Relaxed structures from a DFT study of the reaction O-InMe2* + NH2 → O-InMe(CH2)* + NH3 (hydrogen abstraction by a radical; following O-H* + InMe3 → O-InMe2* + CH4; the grafted In is bonded to one O and one OH of the surface) on α-cristobalite SiO2(101) with 4.9 single silanols per nm²

They can include metastable forms, forms that only their symmetry keeps from distorting, and reference structures, such as a clean host or a free molecule. Many lattices were held, and may come from another functional. Learned potentials proposed many of the starting structures, and made any amorphous part.

A slab (2 C, 21 H, 1 In, 64 O and 32 Si atoms), relaxed in r2SCAN+rVV10 with the first 40 atoms held:
120
Lattice="12.8567 0 0 -2.0524 12.6918 0 0 0 27.5" pbc="T T F"
H 7.08 2.814 6
H 3.353 5.987 6
H -0.375 9.16 6
H 8.755 12.333 6
H 1.73 0.184 6.474
H 10.859 3.357 6.474
H 7.132 6.53 6.474
H 3.405 9.703 6.474
O 5.86 1.102 7.332
O 2.133 4.275 7.332
O 11.262 7.448 7.332
O 7.535 10.621 7.332
Si 6.589 2.542 7.355
Si 2.862 5.715 7.355
Si -0.866 8.888 7.355
Si 8.264 12.061 7.355
Si 2.254 0.294 7.843
O 9.266 0.518 7.774
Si 11.383 3.467 7.843
O 5.539 3.691 7.774
Si 7.656 6.64 7.843
O 1.812 6.864 7.774
Si 3.929 9.813 7.843
O 10.942 10.037 7.774
O 0 2.816 7.898
O 9.129 5.989 7.898
O 5.402 9.162 7.898
O 1.675 12.335 7.898
Si 5.232 0.017 8.345
O 2.383 1.84 8.29
Si 1.505 3.19 8.345
O 11.512 5.013 8.29
Si 10.634 6.363 8.345
O 7.785 8.186 8.29
Si 6.907 9.536 8.345
O 4.058 11.358 8.29
O 7.806 2.577 8.414
O 4.078 5.75 8.414
O 0.351 8.923 8.414
O 9.48 12.096 8.414
Si 9.105 1.719 8.854
O 10.407 2.676 8.868
Si 5.376 4.891 8.86
O 6.681 5.845 8.867
Si 1.651 8.07 8.864
O 2.96 9.017 8.863
Si 10.777 11.237 8.852
O -0.776 12.192 8.866
O 5.284 0.648 9.825
O 1.512 3.829 9.825
O 10.643 6.994 9.83
O 6.948 10.179 9.819
O 10.543 10.66 10.341
O 8.913 1.144 10.355
O 5.172 4.333 10.366
O 1.465 7.561 10.389
Si 4.553 0.387 11.237
O 0.008 2.198 11.245
O 9.161 5.343 11.249
O 5.473 8.487 11.199
Si 6.245 9.913 11.235
O 1.7 11.678 11.172
Si 0.828 3.598 11.264
Si 9.955 6.758 11.265
O 3.559 1.629 11.516
O 5.207 11.115 11.534
O -0.158 4.834 11.595
O 8.938 7.973 11.587
Si 9.355 1.352 11.9
Si 5.602 4.522 11.92
Si 1.889 7.8 11.941
Si 11.029 10.877 11.872
O -0.364 10.26 12.09
O 10.826 0.763 12.186
O 7.085 3.945 12.181
O 3.365 7.198 12.215
O -1.713 12.449 12.233
O 9.441 2.917 12.286
O 5.688 6.088 12.322
O 5.7 0.383 12.396
Si 12.381 1.14 12.385
O 1.989 3.586 12.391
Si 8.637 4.312 12.396
O 11.104 6.782 12.404
Si 4.929 7.507 12.382
O 1.99 9.35 12.377
O 7.379 9.956 12.388
Si 1.152 10.752 12.416
Si 3.298 2.686 12.717
Si -0.409 5.945 12.75
Si 8.709 9.097 12.734
Si 4.983 12.224 12.688
O 8.293 0.535 12.821
O 4.56 3.698 12.849
O 9.971 10.1 12.83
O 0.835 6.971 12.854
O -0.207 1.805 13.849
O 5.247 8.269 13.801
O 1.333 11.59 13.76
O 8.886 5.002 13.853
H 3.127 0.884 14.017
H 0.716 1.767 14.146
O 2.943 1.845 14.064
H 6.167 8.197 14.108
O 8.34 8.369 14.148
H 5.025 10.457 14.065
O 4.713 11.379 14.091
H 9.799 4.963 14.176
O -0.75 5.207 14.163
H -0.352 4.344 14.324
H 8.729 7.502 14.318
H 3.382 8.688 15.272
H 5.414 1.211 15.429
H 1.62 8.83 15.433
In 2.655 11.304 15.397
C 2.579 9.205 15.798
C 5.014 0.564 16.212
H 4.076 0.996 16.564
H 2.662 8.998 16.866
H 5.723 0.521 17.039

A slab (2 C, 23 H, 1 In, 1 N, 64 O and 32 Si atoms, net moment 1 μB), relaxed in r2SCAN+rVV10 with the first 40 atoms held:
123
Lattice="12.8567 0 0 -2.0524 12.6918 0 0 0 27.5" pbc="T T F"
H 7.08 2.814 6
H 3.353 5.987 6
H -0.375 9.16 6
H 8.755 12.333 6
H 1.73 0.184 6.474
H 10.859 3.357 6.474
H 7.132 6.53 6.474
H 3.405 9.703 6.474
O 5.86 1.102 7.332
O 2.133 4.275 7.332
O 11.262 7.448 7.332
O 7.535 10.621 7.332
Si 6.589 2.542 7.355
Si 2.862 5.715 7.355
Si -0.866 8.888 7.355
Si 8.264 12.061 7.355
Si 2.254 0.294 7.843
O 9.266 0.518 7.774
Si 11.383 3.467 7.843
O 5.539 3.691 7.774
Si 7.656 6.64 7.843
O 1.812 6.864 7.774
Si 3.929 9.813 7.843
O 10.942 10.037 7.774
O 0 2.816 7.898
O 9.129 5.989 7.898
O 5.402 9.162 7.898
O 1.675 12.335 7.898
Si 5.232 0.017 8.345
O 2.383 1.84 8.29
Si 1.505 3.19 8.345
O 11.512 5.013 8.29
Si 10.634 6.363 8.345
O 7.785 8.186 8.29
Si 6.907 9.536 8.345
O 4.058 11.358 8.29
O 7.806 2.577 8.414
O 4.078 5.75 8.414
O 0.351 8.923 8.414
O 9.48 12.096 8.414
Si 9.104 1.718 8.852
O 10.407 2.675 8.868
Si 5.377 4.891 8.856
O 6.682 5.846 8.868
Si 1.652 8.07 8.864
O 2.96 9.017 8.863
Si 10.778 11.238 8.852
O -0.776 12.193 8.866
O 5.287 0.653 9.819
O 1.522 3.825 9.829
O 10.643 6.986 9.834
O 6.924 10.192 9.817
O 8.904 1.13 10.345
O 10.551 10.663 10.343
O 5.178 4.325 10.361
O 1.47 7.555 10.388
Si 4.564 0.379 11.231
O 0.028 2.184 11.242
O 5.488 8.483 11.195
Si 6.24 9.923 11.246
O 1.711 11.671 11.168
Si 0.846 3.583 11.27
O 9.185 5.324 11.269
Si 9.969 6.746 11.274
O 3.561 1.618 11.506
O -0.14 4.817 11.61
O 8.95 7.955 11.604
O 5.192 11.097 11.603
Si 9.364 1.315 11.885
Si 5.619 4.517 11.908
Si 1.906 7.792 11.938
Si 11.047 10.869 11.873
O 10.843 0.734 12.141
O -0.347 10.25 12.085
O 7.097 3.93 12.179
O 3.381 7.186 12.206
O -1.689 12.439 12.246
O 9.448 2.88 12.279
O 5.706 6.079 12.31
O 5.708 0.39 12.382
Si 12.388 1.122 12.373
O 2.002 3.56 12.405
Si 8.654 4.279 12.397
O 11.124 6.772 12.407
Si 4.946 7.501 12.374
O 2.007 9.341 12.371
O 7.398 9.954 12.376
Si 1.17 10.743 12.412
Si 3.321 2.668 12.712
Si 8.721 9.097 12.734
O 8.333 0.482 12.816
O 4.58 3.691 12.843
Si -0.39 5.937 12.757
O 9.992 10.088 12.829
Si 4.972 12.231 12.751
O 0.855 6.961 12.856
O -0.237 1.795 13.842
O 5.264 8.25 13.797
O 1.35 11.579 13.759
O 8.896 4.93 13.875
H 3.182 0.862 14.009
O 3.041 1.831 14.078
H 6.187 8.198 14.097
H 4.956 10.446 14.081
O 4.667 11.374 14.142
H 0.666 1.724 14.184
H 9.819 4.936 14.172
O -0.736 5.205 14.173
O 8.344 8.389 14.158
H -0.341 4.339 14.333
H 8.774 7.553 14.37
H 5.862 2.423 14.597
N 6.653 1.78 14.732
H 7.431 2.403 14.982
H 3.35 8.573 15.105
H 1.595 8.687 15.337
In 2.591 11.184 15.436
C 2.564 9.052 15.686
H 4.192 1.074 16.192
C 4.695 0.236 16.675
H 2.686 8.786 16.737
H 5.736 0.503 16.861
H 4.204 0.019 17.626

A slab (2 C, 23 H, 1 In, 1 N, 64 O and 32 Si atoms, net moment 1 μB), relaxed in r2SCAN+rVV10 with the first 40 atoms held:
123
Lattice="12.8567 0 0 -2.0524 12.6918 0 0 0 27.5" pbc="T T F"
H 7.08 2.814 6
H 3.353 5.987 6
H -0.375 9.16 6
H 8.755 12.333 6
H 1.73 0.184 6.474
H 10.859 3.357 6.474
H 7.132 6.53 6.474
H 3.405 9.703 6.474
O 5.86 1.102 7.332
O 2.133 4.275 7.332
O 11.262 7.448 7.332
O 7.535 10.621 7.332
Si 6.589 2.542 7.355
Si 2.862 5.715 7.355
Si -0.866 8.888 7.355
Si 8.264 12.061 7.355
Si 2.254 0.294 7.843
O 9.266 0.518 7.774
Si 11.383 3.467 7.843
O 5.539 3.691 7.774
Si 7.656 6.64 7.843
O 1.812 6.864 7.774
Si 3.929 9.813 7.843
O 10.942 10.037 7.774
O 0 2.816 7.898
O 9.129 5.989 7.898
O 5.402 9.162 7.898
O 1.675 12.335 7.898
Si 5.232 0.017 8.345
O 2.383 1.84 8.29
Si 1.505 3.19 8.345
O 11.512 5.013 8.29
Si 10.634 6.363 8.345
O 7.785 8.186 8.29
Si 6.907 9.536 8.345
O 4.058 11.358 8.29
O 7.806 2.577 8.414
O 4.078 5.75 8.414
O 0.351 8.923 8.414
O 9.48 12.096 8.414
Si 9.105 1.718 8.854
O 10.407 2.675 8.868
Si 5.376 4.891 8.857
O 6.682 5.845 8.868
Si 1.652 8.069 8.863
O 2.959 9.017 8.863
Si 10.777 11.237 8.852
O -0.776 12.192 8.866
O 5.283 0.647 9.826
O 1.513 3.828 9.827
O 10.647 6.998 9.828
O 6.943 10.183 9.818
O 10.542 10.659 10.34
O 8.91 1.141 10.354
O 5.171 4.328 10.361
O 1.469 7.551 10.387
Si 4.559 0.386 11.242
O 9.19 5.332 11.248
O 5.479 8.486 11.195
Si 6.249 9.912 11.238
O 1.709 11.675 11.179
O 0.027 2.188 11.251
Si 0.84 3.592 11.27
Si 9.968 6.756 11.265
O 3.565 1.625 11.526
O -0.153 4.822 11.606
O 8.941 7.96 11.593
O 5.209 11.109 11.555
Si 9.364 1.342 11.895
Si 5.617 4.52 11.908
Si 1.902 7.788 11.937
Si 11.036 10.867 11.87
O -0.356 10.246 12.074
O 10.835 0.75 12.169
O 7.102 3.943 12.154
O 3.378 7.186 12.209
O -1.703 12.437 12.238
O 9.453 2.904 12.292
O 5.708 6.084 12.309
O 5.709 0.39 12.398
Si 12.389 1.127 12.384
O 2.005 3.587 12.393
Si 8.652 4.302 12.387
O 11.12 6.787 12.4
Si 4.942 7.5 12.378
O 2 9.339 12.366
O 7.389 9.952 12.386
Si 1.157 10.737 12.411
Si 3.314 2.69 12.722
Si 8.716 9.09 12.735
Si 4.983 12.224 12.702
O 8.305 0.527 12.825
O 4.582 3.699 12.847
Si -0.401 5.942 12.754
O 9.982 10.087 12.828
O 0.851 6.958 12.855
O 8.894 4.993 13.849
O 5.265 8.251 13.798
O 1.327 11.559 13.766
O -0.217 1.792 13.851
H 3.178 0.913 14.06
O 2.975 1.868 14.083
H 6.183 8.176 14.107
H 5.054 10.495 14.119
O 4.705 11.404 14.117
H 0.698 1.747 14.169
H 9.81 4.969 14.167
O -0.762 5.217 14.169
O 8.344 8.37 14.152
H 8.749 7.514 14.339
H -0.351 4.365 14.356
H 7.741 1.916 14.859
H 6.241 2.512 15.037
H 7.532 3.496 15.168
H 3.39 8.625 15.161
N 7.187 2.57 15.403
H 1.64 8.721 15.442
In 2.606 11.216 15.414
C 2.613 9.109 15.752
C 4.804 0.391 16.372
H 3.969 1.083 16.441
H 5.721 0.739 16.839
H 2.771 8.883 16.807

A slab (2 C, 20 H, 1 In, 64 O and 32 Si atoms, net moment 1 μB), relaxed in r2SCAN+rVV10 with the first 40 atoms held:
119
Lattice="12.8567 0 0 -2.0524 12.6918 0 0 0 27.5" pbc="T T F"
H 7.08 2.814 6
H 3.353 5.987 6
H -0.375 9.16 6
H 8.755 12.333 6
H 1.73 0.184 6.474
H 10.859 3.357 6.474
H 7.132 6.53 6.474
H 3.405 9.703 6.474
O 5.86 1.102 7.332
O 2.133 4.275 7.332
O 11.262 7.448 7.332
O 7.535 10.621 7.332
Si 6.589 2.542 7.355
Si 2.862 5.715 7.355
Si -0.866 8.888 7.355
Si 8.264 12.061 7.355
Si 2.254 0.294 7.843
O 9.266 0.518 7.774
Si 11.383 3.467 7.843
O 5.539 3.691 7.774
Si 7.656 6.64 7.843
O 1.812 6.864 7.774
Si 3.929 9.813 7.843
O 10.942 10.037 7.774
O 0 2.816 7.898
O 9.129 5.989 7.898
O 5.402 9.162 7.898
O 1.675 12.335 7.898
Si 5.232 0.017 8.345
O 2.383 1.84 8.29
Si 1.505 3.19 8.345
O 11.512 5.013 8.29
Si 10.634 6.363 8.345
O 7.785 8.186 8.29
Si 6.907 9.536 8.345
O 4.058 11.358 8.29
O 7.806 2.577 8.414
O 4.078 5.75 8.414
O 0.351 8.923 8.414
O 9.48 12.096 8.414
Si 9.106 1.72 8.853
O 10.408 2.674 8.867
Si 5.376 4.893 8.862
O 6.682 5.844 8.867
Si 1.646 8.068 8.854
O 2.96 9.01 8.868
Si 10.779 11.239 8.851
O -0.774 12.194 8.865
O 5.291 0.634 9.833
O 1.539 3.832 9.823
O 10.643 6.994 9.83
O 6.971 10.143 9.836
O 10.563 10.671 10.343
O 8.912 1.149 10.355
O 5.165 4.362 10.379
O 1.391 7.53 10.357
O 0.056 2.158 11.205
O 9.189 5.322 11.247
O 5.525 8.436 11.231
O 1.762 11.617 11.186
Si 4.591 0.338 11.254
Si 0.862 3.564 11.257
Si 9.977 6.742 11.274
Si 6.306 9.858 11.269
O 3.582 1.559 11.566
O -0.146 4.776 11.601
O 8.964 7.949 11.627
O 5.266 11.067 11.56
Si 9.383 1.35 11.892
Si 5.609 4.523 11.933
Si 1.872 7.718 11.89
Si 11.064 10.877 11.87
O 3.344 7.068 12.043
O 10.858 0.756 12.144
O -0.331 10.239 12.071
O 7.095 3.94 12.151
O -1.663 12.446 12.25
O 9.455 2.908 12.302
O 5.746 0.331 12.407
Si 12.411 1.128 12.36
O 2.017 3.538 12.389
Si 8.644 4.304 12.392
O 5.673 6.073 12.406
O 11.141 6.742 12.396
Si 4.869 7.473 12.36
O 2.013 9.258 12.354
O 7.418 9.882 12.439
Si 1.196 10.672 12.405
Si 3.327 2.65 12.735
Si 5.044 12.193 12.691
O 8.339 0.517 12.821
Si -0.397 5.883 12.757
Si 8.785 9.069 12.795
O 10.004 10.127 12.827
O 4.585 3.665 12.852
O 0.859 6.901 12.858
O -0.209 1.836 13.813
O 5.009 8.326 13.751
O 1.403 11.461 13.777
O 8.841 5.002 13.851
H 3.166 0.89 14.087
H 0.7 1.785 14.146
O 2.987 1.848 14.112
H 5.189 10.464 14.086
O 4.803 11.36 14.111
O -0.725 5.139 14.168
H 9.75 5.054 14.18
H -0.447 4.217 14.252
H 8.416 7.459 14.296
O 8.685 8.383 14.253
H 4.283 8.272 14.395
H 2.068 8.4 15.213
In 2.763 11.155 15.337
H 5.287 1.091 15.622
C 2.806 9.052 15.682
C 5.008 0.329 16.351
H 3.383 8.569 16.47
H 4.062 0.62 16.81
H 5.779 0.269 17.12

A slab (2 C, 20 H, 1 In, 64 O and 32 Si atoms, net moment 1 μB), relaxed in r2SCAN+rVV10 with the first 40 atoms held:
119
Lattice="12.8567 0 0 -2.0524 12.6918 0 0 0 27.5" pbc="T T F"
H 7.08 2.814 6
H 3.353 5.987 6
H -0.375 9.16 6
H 8.755 12.333 6
H 1.73 0.184 6.474
H 10.859 3.357 6.474
H 7.132 6.53 6.474
H 3.405 9.703 6.474
O 5.86 1.102 7.332
O 2.133 4.275 7.332
O 11.262 7.448 7.332
O 7.535 10.621 7.332
Si 6.589 2.542 7.355
Si 2.862 5.715 7.355
Si -0.866 8.888 7.355
Si 8.264 12.061 7.355
Si 2.254 0.294 7.843
O 9.266 0.518 7.774
Si 11.383 3.467 7.843
O 5.539 3.691 7.774
Si 7.656 6.64 7.843
O 1.812 6.864 7.774
Si 3.929 9.813 7.843
O 10.942 10.037 7.774
O 0 2.816 7.898
O 9.129 5.989 7.898
O 5.402 9.162 7.898
O 1.675 12.335 7.898
Si 5.232 0.017 8.345
O 2.383 1.84 8.29
Si 1.505 3.19 8.345
O 11.512 5.013 8.29
Si 10.634 6.363 8.345
O 7.785 8.186 8.29
Si 6.907 9.536 8.345
O 4.058 11.358 8.29
O 7.806 2.577 8.414
O 4.078 5.75 8.414
O 0.351 8.923 8.414
O 9.48 12.096 8.414
Si 9.105 1.719 8.854
O 10.408 2.674 8.867
Si 5.376 4.893 8.862
O 6.683 5.844 8.867
Si 1.646 8.068 8.854
O 2.96 9.01 8.868
Si 10.78 11.239 8.851
O -0.774 12.194 8.865
O 5.294 0.634 9.832
O 1.538 3.829 9.825
O 10.642 6.993 9.83
O 6.968 10.144 9.836
O 10.564 10.671 10.343
O 8.909 1.147 10.356
O 5.164 4.363 10.379
O 1.39 7.532 10.357
O 0.049 2.16 11.206
O 9.192 5.319 11.25
O 5.526 8.435 11.233
O 1.759 11.621 11.184
Si 4.591 0.342 11.251
Si 0.86 3.563 11.258
Si 9.977 6.74 11.275
Si 6.304 9.858 11.27
O 3.582 1.564 11.554
O -0.143 4.779 11.602
O 8.963 7.947 11.628
O 5.261 11.064 11.566
Si 9.377 1.345 11.894
Si 5.607 4.524 11.933
Si 1.872 7.721 11.889
Si 11.064 10.878 11.87
O 3.343 7.07 12.041
O 10.854 0.752 12.144
O -0.331 10.243 12.073
O 7.093 3.941 12.151
O -1.665 12.447 12.249
O 9.449 2.903 12.306
O 5.743 0.335 12.405
Si 12.405 1.127 12.36
O 2.014 3.532 12.393
Si 8.642 4.301 12.394
O 5.672 6.073 12.409
O 11.141 6.743 12.397
Si 4.868 7.473 12.362
O 2.015 9.261 12.352
O 7.419 9.884 12.438
Si 1.197 10.676 12.403
Si 3.328 2.647 12.731
Si 5.035 12.19 12.696
O 8.336 0.51 12.823
Si -0.395 5.886 12.758
Si 8.785 9.069 12.794
O 10.005 10.126 12.827
O 4.581 3.666 12.851
O 0.859 6.906 12.858
O -0.216 1.834 13.814
O 5.003 8.326 13.753
O 1.405 11.467 13.775
O 8.838 4.999 13.853
H 3.161 0.868 14.053
O 2.999 1.829 14.102
H 5.171 10.465 14.092
O 4.779 11.358 14.115
H 0.69 1.777 14.152
O -0.72 5.143 14.17
H 9.746 5.055 14.182
H -0.442 4.222 14.255
H 8.407 7.464 14.298
O 8.686 8.385 14.254
H 4.275 8.266 14.396
H 2.021 8.363 15.161
In 2.731 11.117 15.354
C 2.745 9.004 15.663
H 4.353 0.994 16.118
C 4.994 0.206 16.513
H 6.034 0.531 16.461
H 3.286 8.509 16.469
H 4.734 0.019 17.555

A slab (2 C, 20 H, 1 In, 64 O and 32 Si atoms, net moment 1 μB), relaxed in r2SCAN+rVV10 with the first 40 atoms held:
119
Lattice="12.8567 0 0 -2.0524 12.6918 0 0 0 27.5" pbc="T T F"
H 7.08 2.814 6
H 3.353 5.987 6
H -0.375 9.16 6
H 8.755 12.333 6
H 1.73 0.184 6.474
H 10.859 3.357 6.474
H 7.132 6.53 6.474
H 3.405 9.703 6.474
O 5.86 1.102 7.332
O 2.133 4.275 7.332
O 11.262 7.448 7.332
O 7.535 10.621 7.332
Si 6.589 2.542 7.355
Si 2.862 5.715 7.355
Si -0.866 8.888 7.355
Si 8.264 12.061 7.355
Si 2.254 0.294 7.843
O 9.266 0.518 7.774
Si 11.383 3.467 7.843
O 5.539 3.691 7.774
Si 7.656 6.64 7.843
O 1.812 6.864 7.774
Si 3.929 9.813 7.843
O 10.942 10.037 7.774
O 0 2.816 7.898
O 9.129 5.989 7.898
O 5.402 9.162 7.898
O 1.675 12.335 7.898
Si 5.232 0.017 8.345
O 2.383 1.84 8.29
Si 1.505 3.19 8.345
O 11.512 5.013 8.29
Si 10.634 6.363 8.345
O 7.785 8.186 8.29
Si 6.907 9.536 8.345
O 4.058 11.358 8.29
O 7.806 2.577 8.414
O 4.078 5.75 8.414
O 0.351 8.923 8.414
O 9.48 12.096 8.414
Si 9.105 1.719 8.854
O 10.407 2.675 8.867
Si 5.377 4.892 8.859
O 6.681 5.846 8.867
Si 1.652 8.07 8.862
O 2.959 9.017 8.864
Si 10.777 11.238 8.852
O -0.776 12.192 8.866
O 5.283 0.647 9.826
O 1.516 3.829 9.825
O 10.647 6.997 9.828
O 6.944 10.178 9.82
O 10.542 10.662 10.342
O 8.912 1.146 10.356
O 5.175 4.334 10.367
O 1.461 7.548 10.382
Si 4.556 0.389 11.241
O 0.018 2.193 11.244
O 9.165 5.345 11.245
O 5.467 8.494 11.204
Si 6.246 9.915 11.239
O 1.701 11.682 11.181
Si 0.833 3.596 11.264
Si 9.959 6.76 11.262
O 3.563 1.631 11.523
O 5.212 11.121 11.543
O -0.157 4.829 11.594
O 8.942 7.974 11.584
Si 9.359 1.36 11.899
Si 5.608 4.529 11.918
Si 1.893 7.789 11.931
Si 11.029 10.875 11.874
O -0.363 10.257 12.085
O 10.828 0.766 12.181
O 7.09 3.95 12.181
O 3.366 7.184 12.202
O -1.712 12.446 12.24
O 9.448 2.924 12.285
O 5.696 6.094 12.319
O 5.704 0.389 12.399
Si 12.383 1.139 12.384
O 1.993 3.588 12.393
Si 8.642 4.318 12.394
O 11.109 6.782 12.4
Si 4.927 7.509 12.386
O 1.993 9.341 12.354
O 7.383 9.955 12.389
Si 1.154 10.74 12.411
Si 3.305 2.693 12.719
Si -0.407 5.942 12.747
Si 8.712 9.093 12.735
Si 4.99 12.234 12.692
O 8.296 0.548 12.823
O 4.565 3.707 12.848
O 9.973 10.097 12.832
O 0.84 6.965 12.852
O -0.21 1.812 13.847
O 8.893 5.013 13.849
O 5.23 8.267 13.807
O 1.337 11.558 13.768
H 3.139 0.9 14.035
O 2.958 1.86 14.075
H 6.145 8.194 14.124
O 8.35 8.359 14.147
H 5.011 10.472 14.083
O 4.725 11.404 14.105
H 0.71 1.774 14.151
H 9.806 4.976 14.172
O -0.75 5.203 14.16
H -0.37 4.329 14.31
H 8.719 7.48 14.298
H 2.112 8.507 15.176
In 2.658 11.276 15.387
H 5.338 1.192 15.58
C 2.748 9.199 15.724
C 4.912 0.497 16.306
H 3.407 8.729 16.448
H 3.941 0.883 16.618
H 5.57 0.436 17.173

A slab (2 C, 20 H, 1 In, 64 O and 32 Si atoms, net moment 1 μB), relaxed in r2SCAN+rVV10 with the first 40 atoms held:
119
Lattice="12.8567 0 0 -2.0524 12.6918 0 0 0 27.5" pbc="T T F"
H 7.08 2.814 6
H 3.353 5.987 6
H -0.375 9.16 6
H 8.755 12.333 6
H 1.73 0.184 6.474
H 10.859 3.357 6.474
H 7.132 6.53 6.474
H 3.405 9.703 6.474
O 5.86 1.102 7.332
O 2.133 4.275 7.332
O 11.262 7.448 7.332
O 7.535 10.621 7.332
Si 6.589 2.542 7.355
Si 2.862 5.715 7.355
Si -0.866 8.888 7.355
Si 8.264 12.061 7.355
Si 2.254 0.294 7.843
O 9.266 0.518 7.774
Si 11.383 3.467 7.843
O 5.539 3.691 7.774
Si 7.656 6.64 7.843
O 1.812 6.864 7.774
Si 3.929 9.813 7.843
O 10.942 10.037 7.774
O 0 2.816 7.898
O 9.129 5.989 7.898
O 5.402 9.162 7.898
O 1.675 12.335 7.898
Si 5.232 0.017 8.345
O 2.383 1.84 8.29
Si 1.505 3.19 8.345
O 11.512 5.013 8.29
Si 10.634 6.363 8.345
O 7.785 8.186 8.29
Si 6.907 9.536 8.345
O 4.058 11.358 8.29
O 7.806 2.577 8.414
O 4.078 5.75 8.414
O 0.351 8.923 8.414
O 9.48 12.096 8.414
Si 9.105 1.719 8.854
O 10.407 2.675 8.867
Si 5.377 4.892 8.86
O 6.681 5.846 8.867
Si 1.651 8.07 8.862
O 2.959 9.017 8.864
Si 10.777 11.238 8.852
O -0.776 12.192 8.866
O 5.283 0.646 9.827
O 1.515 3.829 9.826
O 10.644 6.996 9.829
O 6.946 10.176 9.82
O 10.542 10.663 10.342
O 8.913 1.145 10.355
O 5.174 4.337 10.368
O 1.459 7.55 10.383
Si 4.555 0.387 11.24
O 0.013 2.194 11.243
O 9.163 5.344 11.247
O 5.468 8.489 11.204
Si 6.245 9.912 11.238
O 1.7 11.679 11.18
Si 0.831 3.596 11.264
Si 9.957 6.759 11.264
O 3.561 1.628 11.521
O 5.21 11.117 11.538
O -0.157 4.83 11.594
O 8.94 7.973 11.588
Si 9.357 1.356 11.899
Si 5.605 4.528 11.921
Si 1.889 7.79 11.932
Si 11.027 10.877 11.874
O -0.365 10.257 12.088
O 10.827 0.765 12.184
O 7.087 3.949 12.183
O 3.363 7.185 12.203
O -1.712 12.448 12.239
O 9.444 2.92 12.286
O 5.691 6.092 12.328
O 5.702 0.384 12.399
Si 12.382 1.139 12.384
O 1.99 3.585 12.393
Si 8.639 4.315 12.396
O 11.107 6.781 12.402
Si 4.923 7.508 12.388
O 1.99 9.341 12.361
O 7.379 9.953 12.391
Si 1.152 10.741 12.413
Si 3.302 2.689 12.719
Si -0.409 5.941 12.749
Si 8.71 9.095 12.738
Si 4.987 12.227 12.69
O 8.294 0.541 12.821
O 4.562 3.703 12.849
O 9.97 10.1 12.831
O 0.837 6.966 12.854
O -0.21 1.812 13.846
O 5.222 8.271 13.808
O 1.335 11.562 13.768
O 8.892 5.009 13.852
H 3.134 0.892 14.027
H 0.711 1.773 14.149
O 2.955 1.853 14.072
H 6.136 8.198 14.127
H 5.005 10.458 14.071
O 4.722 11.39 14.098
H 9.805 4.972 14.172
O -0.751 5.201 14.161
O 8.348 8.363 14.151
H -0.369 4.328 14.312
H 8.724 7.488 14.308
H 2.07 8.531 15.193
In 2.66 11.289 15.388
H 5.348 1.207 15.517
C 2.697 9.216 15.76
C 4.964 0.519 16.272
H 3.318 8.742 16.515
H 4.013 0.907 16.638
H 5.671 0.465 17.101

A slab (2 C, 20 H, 1 In, 64 O and 32 Si atoms, net moment 1 μB), relaxed in r2SCAN+rVV10 with the first 40 atoms held:
119
Lattice="12.8567 0 0 -2.0524 12.6918 0 0 0 27.5" pbc="T T F"
H 7.08 2.814 6
H 3.353 5.987 6
H -0.375 9.16 6
H 8.755 12.333 6
H 1.73 0.184 6.474
H 10.859 3.357 6.474
H 7.132 6.53 6.474
H 3.405 9.703 6.474
O 5.86 1.102 7.332
O 2.133 4.275 7.332
O 11.262 7.448 7.332
O 7.535 10.621 7.332
Si 6.589 2.542 7.355
Si 2.862 5.715 7.355
Si -0.866 8.888 7.355
Si 8.264 12.061 7.355
Si 2.254 0.294 7.843
O 9.266 0.518 7.774
Si 11.383 3.467 7.843
O 5.539 3.691 7.774
Si 7.656 6.64 7.843
O 1.812 6.864 7.774
Si 3.929 9.813 7.843
O 10.942 10.037 7.774
O 0 2.816 7.898
O 9.129 5.989 7.898
O 5.402 9.162 7.898
O 1.675 12.335 7.898
Si 5.232 0.017 8.345
O 2.383 1.84 8.29
Si 1.505 3.19 8.345
O 11.512 5.013 8.29
Si 10.634 6.363 8.345
O 7.785 8.186 8.29
Si 6.907 9.536 8.345
O 4.058 11.358 8.29
O 7.806 2.577 8.414
O 4.078 5.75 8.414
O 0.351 8.923 8.414
O 9.48 12.096 8.414
Si 9.105 1.719 8.855
O 10.407 2.675 8.867
Si 5.376 4.891 8.859
O 6.681 5.846 8.867
Si 1.652 8.07 8.863
O 2.96 9.017 8.863
Si 10.777 11.238 8.852
O -0.776 12.192 8.866
O 5.282 0.647 9.826
O 1.513 3.831 9.824
O 10.645 6.995 9.829
O 6.944 10.18 9.819
O 10.543 10.663 10.343
O 8.909 1.146 10.356
O 5.173 4.33 10.364
O 1.465 7.559 10.389
Si 4.551 0.389 11.238
O 0.011 2.196 11.241
O 9.162 5.342 11.246
O 5.467 8.492 11.198
Si 6.242 9.916 11.236
O 1.697 11.68 11.178
Si 0.827 3.598 11.261
Si 9.956 6.757 11.263
O 3.557 1.631 11.516
O 5.206 11.118 11.544
O -0.162 4.832 11.59
O 8.939 7.973 11.583
Si 9.352 1.355 11.901
Si 5.603 4.523 11.917
Si 1.889 7.796 11.941
Si 11.025 10.879 11.875
O -0.367 10.261 12.093
O 10.823 0.764 12.182
O 7.086 3.947 12.181
O 3.365 7.196 12.216
O -1.717 12.45 12.24
O 9.441 2.919 12.289
O 5.69 6.089 12.313
O 5.697 0.389 12.396
Si 12.377 1.142 12.383
O 1.988 3.591 12.389
Si 8.637 4.314 12.396
O 11.105 6.782 12.402
Si 4.929 7.507 12.38
O 1.987 9.347 12.376
O 7.378 9.954 12.388
Si 1.149 10.749 12.416
Si 3.297 2.691 12.713
Si -0.411 5.942 12.748
Si 8.708 9.094 12.733
Si 4.979 12.23 12.695
O 8.291 0.538 12.824
O 4.559 3.703 12.847
O 9.968 10.099 12.83
O 0.834 6.966 12.854
O -0.217 1.817 13.844
O 8.889 5.012 13.85
O 5.251 8.263 13.8
O 1.332 11.581 13.765
H 3.125 0.892 14.017
H 0.704 1.777 14.148
O 2.937 1.852 14.061
H 6.172 8.191 14.104
O 8.341 8.359 14.144
H 5.026 10.472 14.082
O 4.702 11.39 14.1
H 9.802 4.973 14.172
O -0.754 5.199 14.159
H -0.375 4.324 14.307
H 8.717 7.484 14.301
H 3.42 8.671 15.257
In 2.628 11.266 15.4
H 1.664 8.766 15.495
C 2.627 9.171 15.812
H 4.201 1.288 16.128
C 4.865 0.453 16.335
H 2.761 8.983 16.878
H 5.618 0.648 17.094
